Relaxed structures from a DFT study of the Al vacancy at the threading screw (c-type) dislocation in AlN (P63mc)

They can include metastable forms and reference structures, such as a clean host or a free molecule. Learned potentials proposed many of the starting structures, and made any amorphous part.

The defect in the dipole's cell (Al335N336, net moment 1 μB), relaxed in r2SCAN:
671
Lattice="17.0646 -18.8737 2.4891 20.2065 18.8737 -2.4891 0 0 9.9566" pbc="T T T"
N 26.636 11.679 -1.414
N 17.348 11.712 -1.31
N 15.775 14.425 -1.279
N 20.44 11.704 -1.189
N 23.541 11.693 -1.227
N 18.869 14.425 -1.059
Al 14.233 9.897 -1.015
N 21.982 14.408 -1.027
Al 26.668 9.875 -0.875
Al 15.806 7.229 -0.823
Al 25.126 7.176 -0.759
Al 17.341 9.909 -0.757
Al 15.769 12.598 -0.809
N 20.41 17.116 -0.761
Al 18.903 7.2 -0.65
Al 23.559 9.883 -0.69
Al 25.109 12.576 -0.668
Al 17.359 4.507 -0.564
Al 22.014 7.188 -0.63
Al 20.448 9.894 -0.647
Al 18.88 12.599 -0.597
Al 21.995 12.586 -0.559
Al 20.467 4.498 -0.482
Al 23.588 4.483 -0.548
Al 17.301 15.294 -0.451
Al 20.425 15.282 -0.359
N 34.322 1.791 -0.205
N 4.904 4.506 -0.099
Al 1.775 0.883 0.116
Al 4.88 0.883 0.104
N 31.09 1.755 0.135
N 7.975 4.613 0.1
Al 14.134 -0.923 0.194
Al 26.621 -0.867 0.195
Al 35.92 0.876 0.183
N 9.329 2.07 0.172
N 32.818 4.49 0.242
Al 7.929 0.93 0.256
Al 32.739 0.87 0.336
N 9.598 7.207 0.4
Al 15.779 -3.578 0.487
Al 25.118 -3.582 0.479
Al 6.446 3.597 0.488
N 11.159 9.893 0.541
N 11.065 -4.498 0.603
N 11.159 4.502 0.588
N 29.814 -4.519 0.669
Al 11.064 1.498 0.668
N 29.716 4.489 0.668
Al 12.671 -3.526 0.822
Al 7.979 6.35 0.808
N 12.713 7.206 0.76
Al 26.617 -6.336 0.877
Al 28.145 -3.749 0.905
Al 31.295 3.521 0.935
Al 9.446 3.769 0.883
N 28.192 7.183 0.87
N 14.261 9.906 0.887
N 12.877 1.959 1.037
N 26.632 9.872 1.025
N 7.968 -4.488 1.063
N 26.653 4.451 1.091
N 14.289 4.555 1.094
N 15.823 7.217 1.079
N 25.098 7.172 1.139
N 17.357 9.92 1.145
N 15.794 12.638 1.092
Al 11.13 -6.283 1.18
N 9.547 -1.742 1.229
N 28.278 1.654 1.189
Al 11.12 6.304 1.166
N 23.544 9.891 1.212
N 25.083 12.594 1.235
Al 9.571 -8.993 1.32
Al 29.74 -6.298 1.274
N 17.359 4.477 1.337
Al 29.778 6.27 1.276
N 18.907 7.192 1.252
N 22.005 7.181 1.273
Al 12.676 9.001 1.32
N 20.449 9.901 1.254
N 18.893 12.62 1.302
N 21.988 12.604 1.341
N 4.884 -4.476 1.358
N 20.46 4.473 1.421
N 23.567 4.462 1.356
N 17.321 15.329 1.44
Al 9.557 -3.623 1.519
N 6.41 -1.775 1.539
N 31.244 -1.738 1.486
N 25.138 1.744 1.514
Al 28.242 3.547 1.519
Al 28.22 8.973 1.463
Al 14.223 11.695 1.487
N 20.428 15.308 1.54
Al 8.01 -6.304 1.555
N 15.785 1.75 1.571
Al 12.711 3.681 1.555
Al 14.242 6.347 1.574
Al 26.676 6.266 1.618
Al 15.788 9.013 1.628
Al 31.249 -3.625 1.716
N 3.323 -1.768 1.688
N 34.343 -1.727 1.698
N 18.904 1.767 1.655
N 22.024 1.762 1.65
Al 25.108 8.97 1.713
Al 26.646 11.647 1.668
Al 29.697 0.655 1.845
Al 17.341 6.3 1.81
Al 23.565 6.28 1.844
Al 18.889 8.999 1.804
Al 22 8.986 1.834
Al 17.321 11.71 1.768
Al 23.546 11.68 1.849
Al 15.725 14.419 1.799
Al 6.454 -3.611 1.925
Al 15.784 3.608 1.908
Al 25.138 3.581 1.92
Al 20.452 6.293 1.904
Al 20.434 11.692 1.886
N 17.325 -0.93 1.98
N 20.462 -0.926 1.96
N 23.6 -0.936 1.98
N 1.775 0.924 2.017
N 4.884 0.929 2.011
Al 18.858 14.395 2.013
Al 21.982 14.38 2.048
Al 3.338 -3.6 2.092
N 14.111 -0.975 2.115
N 26.747 -0.962 2.081
N 7.935 0.942 2.122
N 35.92 0.932 2.08
Al 18.9 3.6 2.062
Al 22.017 3.594 2.065
N 18.889 -3.61 2.246
Al 7.864 -0.885 2.233
Al 10.658 -0.717 2.205
Al 14.152 0.946 2.179
Al 26.654 0.875 2.175
N 32.74 0.991 2.246
N 18.853 -14.38 2.349
N 22.013 -3.61 2.252
Al 17.337 0.911 2.324
Al 20.462 0.909 2.345
Al 23.583 0.906 2.318
Al 20.409 17.071 2.316
N 20.44 -6.292 2.428
N 15.763 -3.617 2.383
N 25.139 -3.614 2.382
N 30.153 -1.133 2.392
Al 1.769 -0.91 2.403
Al 4.871 -0.912 2.351
Al 32.783 -0.889 2.412
Al 35.917 -0.908 2.431
N 10.967 0.998 2.428
N 6.466 3.622 2.394
N 15.726 -14.384 2.45
N 17.308 -11.691 2.525
N 20.422 -11.679 2.49
N 18.874 -8.988 2.519
N 21.985 -8.974 2.548
N 17.325 -6.298 2.487
N 23.56 -6.294 2.519
N 23.521 -11.644 2.606
N 15.765 -9.003 2.636
Al 18.898 -1.779 2.648
N 14.193 -11.683 2.706
N 25.106 -8.988 2.728
N 14.211 -6.337 2.691
N 12.641 -3.68 2.727
Al 15.759 -1.766 2.72
Al 22.028 -1.778 2.652
Al 25.17 -1.776 2.743
Al 3.335 1.781 2.693
N 9.552 3.697 2.744
N 8.025 6.328 2.708
N 26.665 -6.311 2.775
N 28.241 -3.677 2.763
Al 6.423 1.786 2.784
Al 34.377 1.777 2.849
N 31.283 3.659 2.833
Al 17.303 -15.299 2.9
Al 20.41 -15.296 2.87
N 12.641 -8.992 2.89
Al 20.451 -4.471 2.896
Al 28.377 -1.831 2.928
Al 18.871 -12.597 3.043
N 11.076 -11.684 3.003
Al 17.342 -4.476 2.958
Al 23.565 -4.469 2.969
Al 4.901 4.486 2.976
Al 14.195 -15.309 3.081
Al 21.968 -12.585 3.084
Al 17.333 -9.898 3.148
Al 20.43 -9.883 3.107
Al 18.89 -7.18 3.065
Al 21.989 -7.169 3.086
N 11.082 -6.301 3.082
Al 9.49 1.851 3.052
N 11.162 6.281 3.067
Al 15.767 -12.601 3.15
Al 23.519 -9.865 3.219
N 9.532 -8.992 3.219
Al 15.794 -7.203 3.193
N 29.784 -6.281 3.175
Al 14.249 -4.535 3.173
Al 26.645 -4.491 3.239
Al 7.974 4.524 3.23
N 29.74 6.293 3.178
N 12.713 8.979 3.22
Al 14.228 -9.893 3.332
Al 25.085 -7.185 3.264
Al 12.729 -1.955 3.309
Al 32.881 4.524 3.286
Al 12.664 -12.595 3.396
N 9.416 -3.726 3.388
Al 31.371 1.922 3.407
N 28.12 3.665 3.399
N 28.191 8.983 3.364
N 14.264 11.686 3.384
Al 26.636 -9.875 3.471
Al 12.679 -7.2 3.479
N 7.95 -6.332 3.456
N 12.68 3.53 3.455
N 14.256 6.279 3.469
N 26.625 6.297 3.522
Al 9.567 7.197 3.471
N 15.809 8.987 3.526
Al 11.121 -9.899 3.626
Al 28.191 -7.186 3.58
N 31.284 -3.507 3.592
N 25.083 8.982 3.615
Al 11.127 9.896 3.62
N 26.628 11.668 3.57
Al 11.1 -4.51 3.668
N 29.652 1.145 3.675
Al 11.078 4.499 3.685
Al 29.758 4.502 3.74
N 17.354 6.275 3.71
N 23.543 6.271 3.747
N 18.898 8.99 3.705
N 21.993 8.986 3.736
N 17.343 11.708 3.668
N 15.783 14.429 3.693
Al 9.564 -7.21 3.839
Al 29.722 -4.511 3.787
N 6.415 -3.579 3.835
N 10.958 -1.379 3.797
N 15.798 3.567 3.8
N 25.092 3.56 3.829
N 20.448 6.278 3.804
Al 12.667 7.196 3.849
N 20.44 11.701 3.788
N 23.538 11.697 3.751
Al 28.219 7.192 3.941
N 18.879 14.414 3.915
N 3.321 -3.573 3.993
N 26.573 0.841 4.029
N 18.899 3.575 3.96
N 21.997 3.57 3.965
Al 14.227 9.896 3.965
N 21.986 14.409 3.951
N 7.888 -0.871 4.079
N 14.148 0.869 4.095
Al 28.023 1.956 4.124
Al 14.211 4.494 4.147
Al 26.66 9.871 4.107
Al 7.957 -4.596 4.178
Al 9.278 -2.055 4.211
N 17.329 0.878 4.217
N 20.449 0.88 4.244
N 23.547 0.875 4.216
Al 26.647 4.541 4.201
Al 15.782 7.199 4.154
Al 25.105 7.197 4.22
Al 17.332 9.902 4.22
Al 15.766 12.605 4.166
N 20.425 17.111 4.219
N 1.762 -0.881 4.303
N 4.859 -0.88 4.251
N 35.908 -0.879 4.328
N 32.74 -0.846 4.283
Al 12.499 1.778 4.263
Al 18.89 7.196 4.326
Al 22.003 7.191 4.349
Al 20.443 9.893 4.331
Al 23.552 9.89 4.289
Al 25.108 12.58 4.311
Al 4.886 -4.505 4.435
Al 30.986 -1.705 4.362
Al 17.328 4.497 4.411
Al 23.562 4.49 4.431
Al 18.88 12.592 4.379
Al 21.993 12.587 4.42
N 18.918 -1.808 4.548
Al 20.449 4.497 4.496
Al 17.314 15.276 4.521
N 15.823 -1.822 4.617
N 22.044 -1.807 4.551
N 25.205 -1.809 4.638
N 3.359 1.806 4.594
Al 15.73 1.805 4.592
Al 25.113 1.793 4.639
Al 20.43 15.278 4.62
Al 6.415 -1.81 4.675
N 6.5 1.807 4.686
Al 18.886 1.806 4.723
Al 22.007 1.803 4.729
N 34.41 1.814 4.747
N 17.301 -15.263 4.8
N 20.417 -15.263 4.771
N 20.464 -4.493 4.798
Al 3.322 -1.808 4.772
N 28.491 -1.805 4.829
Al 34.308 -1.791 4.752
N 18.874 -12.579 4.944
N 17.346 -4.504 4.859
N 23.595 -4.491 4.874
N 9.682 1.856 4.91
N 4.929 4.497 4.879
N 14.187 -15.259 4.977
N 21.985 -12.569 4.986
N 17.33 -9.896 5.049
N 20.44 -9.881 5.009
N 18.894 -7.191 4.966
N 22.009 -7.181 4.988
Al 20.477 -0.884 5.033
Al 23.611 -0.885 5.043
N 15.757 -12.577 5.051
N 23.549 -9.87 5.119
N 15.793 -7.226 5.092
N 14.274 -4.611 5.07
N 26.723 -4.494 5.128
N 12.92 -2.069 5.141
Al 17.37 -0.882 5.05
Al 26.838 -0.922 5.069
Al 1.799 0.883 5.094
Al 4.918 0.88 5.093
N 8.052 4.515 5.121
Al 17.29 -17.092 5.212
N 14.209 -9.881 5.231
N 25.126 -7.191 5.161
Al 14.321 -0.929 5.219
Al 8.114 0.924 5.188
Al 35.969 0.882 5.153
N 31.512 2.032 5.237
N 32.888 4.59 5.185
N 12.648 -12.55 5.289
Al 18.909 -3.576 5.324
Al 22.021 -3.574 5.328
Al 18.865 -14.395 5.426
N 26.673 -9.885 5.37
N 12.65 -7.204 5.382
Al 15.805 -3.594 5.449
Al 32.92 0.879 5.371
N 9.612 7.195 5.369
Al 15.764 -14.394 5.53
N 11.091 -9.89 5.527
N 28.245 -7.196 5.477
Al 20.448 -6.272 5.506
Al 25.135 -3.568 5.473
Al 6.471 3.58 5.482
N 11.16 9.887 5.52
Al 17.33 -11.696 5.602
Al 20.425 -11.685 5.567
Al 18.887 -8.983 5.596
Al 21.983 -8.97 5.628
Al 17.349 -6.284 5.561
Al 23.553 -6.269 5.598
N 11.089 -4.498 5.568
Al 11.187 -1.496 5.645
N 11.181 4.501 5.579
N 29.74 4.498 5.648
Al 23.515 -11.666 5.692
Al 15.796 -9.002 5.715
N 9.535 -7.199 5.741
N 29.828 -4.502 5.666
Al 29.826 1.392 5.652
N 12.71 7.195 5.746
Al 14.231 -11.678 5.779
Al 25.088 -8.978 5.805
Al 14.272 -6.346 5.783
Al 26.656 -6.275 5.84
Al 28.24 -3.512 5.802
Al 9.578 3.53 5.804
Al 8.018 6.295 5.779
N 28.19 7.202 5.843
Al 12.804 -3.766 5.856
N 14.261 9.9 5.864
Al 12.678 -8.994 5.968
N 9.371 -1.955 6.024
N 28.047 1.917 5.956
Al 31.422 3.726 5.974
N 14.278 4.492 6.031
N 26.642 9.897 6.007
Al 11.122 -11.683 6.086
Al 11.129 -6.299 6.146
N 7.957 -4.55 6.083
N 26.634 4.525 6.107
N 15.816 7.2 6.051
N 25.091 7.199 6.122
N 17.358 9.908 6.121
N 15.809 12.615 6.068
N 12.699 1.746 6.195
Al 11.118 6.286 6.156
Al 29.778 6.294 6.247
N 18.906 7.191 6.229
N 20.451 9.901 6.233
N 23.544 9.902 6.191
N 25.094 12.607 6.211
Al 9.572 -8.994 6.295
Al 29.739 -6.271 6.267
N 4.884 -4.469 6.336
N 31.247 -1.674 6.335
N 17.357 4.482 6.315
N 23.561 4.468 6.333
N 22.003 7.186 6.251
Al 12.678 8.993 6.298
N 18.899 12.614 6.281
N 21.994 12.608 6.32
N 20.46 4.476 6.398
Al 28.226 8.99 6.442
N 17.341 15.316 6.421
Al 9.537 -3.676 6.54
N 25.137 1.741 6.538
N 15.833 1.778 6.496
Al 12.69 3.626 6.488
Al 14.237 6.306 6.529
Al 14.227 11.69 6.457
N 20.437 15.308 6.52
Al 8.005 -6.342 6.557
Al 31.27 -3.546 6.637
N 6.461 -1.747 6.571
N 18.915 1.772 6.625
N 22.023 1.767 6.631
Al 28.209 3.628 6.551
Al 26.668 6.315 6.617
Al 15.785 9.001 6.601
Al 26.668 11.683 6.646
N 3.34 -1.764 6.675
N 34.376 -1.756 6.659
Al 25.11 8.993 6.695
Al 17.328 11.697 6.744
Al 17.342 6.302 6.788
Al 23.565 6.288 6.822
Al 18.891 8.996 6.782
Al 22.003 8.99 6.812
Al 23.555 11.689 6.828
Al 15.754 14.386 6.768
Al 6.461 -3.606 6.904
N 20.473 -0.924 6.936
N 23.595 -0.934 6.943
Al 15.79 3.614 6.886
Al 25.133 3.592 6.901
Al 20.453 6.295 6.881
Al 20.44 11.692 6.865
N 26.789 -1.004 7
N 17.365 -0.929 6.957
N 1.8 0.924 6.995
N 4.927 0.931 6.989
Al 18.903 3.603 7.036
Al 22.017 3.597 7.045
Al 18.872 14.389 6.994
Al 21.993 14.384 7.027
N 17.304 -17.065 7.111
Al 3.343 -3.598 7.075
N 14.316 -0.939 7.084
Al 26.753 0.914 7.116
N 35.961 0.928 7.056
N 8.138 0.976 7.108
N 18.901 -3.611 7.226
N 22.018 -3.612 7.23
Al 8.097 -0.945 7.173
Al 11.581 0.73 7.171
Al 14.378 0.889 7.194
N 18.87 -14.378 7.327
Al 4.91 -0.91 7.333
Al 30.086 -0.698 7.303
Al 17.372 0.913 7.297
Al 20.47 0.91 7.323
Al 23.585 0.906 7.294
N 32.897 0.897 7.256
Al 20.418 17.073 7.293
N 15.755 -14.37 7.429
N 20.445 -6.296 7.407
N 15.785 -3.62 7.356
N 25.136 -3.619 7.373
N 11.289 -0.986 7.396
Al 1.784 -0.909 7.383
Al 32.86 -0.949 7.399
Al 35.936 -0.911 7.402
N 6.487 3.617 7.378
N 17.32 -11.685 7.503
N 20.433 -11.683 7.469
N 18.881 -8.99 7.498
N 21.993 -8.985 7.528
N 17.333 -6.301 7.463
N 23.561 -6.299 7.499
N 29.865 1.049 7.493
N 23.545 -11.677 7.589
N 15.774 -8.992 7.616
Al 18.917 -1.779 7.63
Al 22.027 -1.78 7.626
N 14.216 -11.651 7.68
N 25.108 -9.002 7.703
N 14.226 -6.323 7.684
N 26.664 -6.34 7.731
N 12.697 -3.692 7.716
N 28.229 -3.708 7.682
Al 15.828 -1.783 7.741
Al 25.142 -1.765 7.685
Al 3.36 1.78 7.667
Al 6.492 1.767 7.72
N 9.607 3.681 7.71
N 8.036 6.336 7.671
Al 20.427 -15.297 7.848
Al 34.424 1.771 7.848
Al 17.321 -15.296 7.88
N 12.646 -8.981 7.868
Al 17.353 -4.482 7.934
Al 20.456 -4.476 7.875
N 31.34 3.649 7.851
Al 14.222 -15.287 8.042
Al 18.88 -12.597 8.022
N 11.088 -11.666 7.989
Al 18.894 -7.183 8.043
N 11.087 -6.274 8.048
Al 23.56 -4.475 7.954
Al 12.759 -1.844 8.02
Al 4.911 4.478 7.957
Al 15.778 -12.589 8.127
Al 21.979 -12.595 8.066
Al 17.339 -9.894 8.128
Al 20.435 -9.888 8.086
Al 21.992 -7.177 8.065
N 11.166 6.301 8.058
N 29.743 6.269 8.147
Al 23.529 -9.886 8.195
N 9.537 -8.971 8.197
Al 15.804 -7.197 8.18
Al 25.085 -7.2 8.234
N 29.781 -6.283 8.164
Al 14.276 -4.518 8.2
Al 26.643 -4.538 8.188
Al 28.032 -1.981 8.197
Al 31.364 1.81 8.164
Al 8.001 4.536 8.159
N 12.718 8.988 8.197
Al 14.237 -9.874 8.312
Al 9.517 1.957 8.295
Al 32.911 4.507 8.307
N 28.195 8.974 8.343
Al 12.7 -12.542 8.38
Al 26.638 -9.887 8.446
N 9.565 -3.524 8.44
N 12.83 3.728 8.358
N 14.297 6.334 8.43
N 14.27 11.683 8.357
Al 12.683 -7.188 8.452
N 7.99 -6.273 8.453
N 31.354 -3.551 8.537
N 28.232 3.486 8.452
N 26.657 6.256 8.514
Al 9.568 7.198 8.454
N 15.822 9.004 8.501
Al 11.124 -9.881 8.608
Al 28.189 -7.191 8.56
Al 11.148 4.511 8.644
N 25.094 8.973 8.594
Al 11.125 9.885 8.598
Al 11.171 -4.492 8.664
Al 29.745 -4.489 8.725
Al 29.803 4.478 8.734
N 17.368 6.285 8.691
N 23.554 6.265 8.723
N 18.904 8.993 8.685
N 21.998 8.984 8.714
Al 9.58 -7.188 8.83
N 6.444 -3.563 8.796
N 11.286 1.383 8.771
N 15.83 3.581 8.796
N 25.117 3.552 8.793
N 20.458 6.278 8.783
Al 12.684 7.209 8.815
N 29.579 -1.228 8.895
N 18.92 3.576 8.937
N 22.016 3.572 8.944
Al 28.233 7.178 8.929
N 3.337 -3.571 8.974
N 26.76 0.836 9.032
N 14.354 0.873 9.042
Al 8.035 -4.489 9.136
N 8.096 -0.867 9.09
Al 14.289 4.597 9.146
N 4.909 -0.877 9.227
N 17.383 0.88 9.198
N 20.476 0.881 9.223
N 23.592 0.875 9.189
Al 28.471 1.668 9.175
Al 12.967 2.056 9.181
Al 26.711 4.456 9.16
Al 9.745 -1.777 9.258
N 1.775 -0.882 9.282
N 32.752 -0.927 9.292
N 35.911 -0.881 9.303
Al 4.913 -4.492 9.411
Al 31.144 -1.867 9.542
N 18.889 -1.806 9.532
N 22.01 -1.807 9.528
Al 6.513 -1.802 9.591
N 15.746 -1.807 9.644
N 25.104 -1.803 9.592
N 3.328 1.807 9.568
N 6.424 1.823 9.617
Al 15.831 1.811 9.63
Al 25.199 1.789 9.563
N 20.428 -15.264 9.748
Al 3.351 -1.804 9.742
Al 18.922 1.809 9.709
Al 22.04 1.804 9.703
N 17.313 -15.265 9.781
N 17.321 -4.496 9.838
N 20.449 -4.493 9.777
Al 34.34 -1.807 9.753
N 14.201 -15.268 9.946
N 18.874 -12.578 9.923
N 18.882 -7.188 9.946
N 23.572 -4.5 9.854
N 12.563 -1.855 9.878
N 15.759 -12.576 10.028
N 21.987 -12.576 9.966
N 17.322 -9.888 10.029
N 20.435 -9.882 9.987
N 21.998 -7.185 9.965
N 27.85 -2.172 9.987
Al 17.332 -0.879 10.041
Al 20.454 -0.883 10.015
Al 23.557 -0.878 10.03
N 23.541 -9.88 10.093
N 15.768 -7.197 10.078
N 25.101 -7.225 10.135
N 26.65 -4.613 10.089
N 14.195 -4.514 10.092
Al 17.31 -17.095 10.193
N 14.205 -9.878 10.212
N 12.658 -12.564 10.281
N 26.669 -9.889 10.348
Al 18.892 -3.575 10.303
Al 22.005 -3.575 10.309
Al 18.873 -14.395 10.404
N 12.636 -7.196 10.351
Al 15.77 -14.395 10.503
Al 20.426 -11.687 10.545
N 11.089 -9.892 10.506
N 28.231 -7.21 10.462
Al 17.336 -6.276 10.544
Al 20.439 -6.272 10.485
Al 17.328 -11.692 10.581
Al 18.882 -8.981 10.575
Al 21.979 -8.973 10.604
Al 23.543 -6.277 10.574
Al 23.518 -11.672 10.662
Al 15.786 -8.986 10.695
N 9.538 -7.194 10.728
Al 14.234 -11.677 10.764
Al 25.077 -8.996 10.784
Al 14.231 -6.293 10.755
Al 12.674 -8.986 10.946
Al 11.123 -11.69 11.061
N 17.268 -17.072 12.095
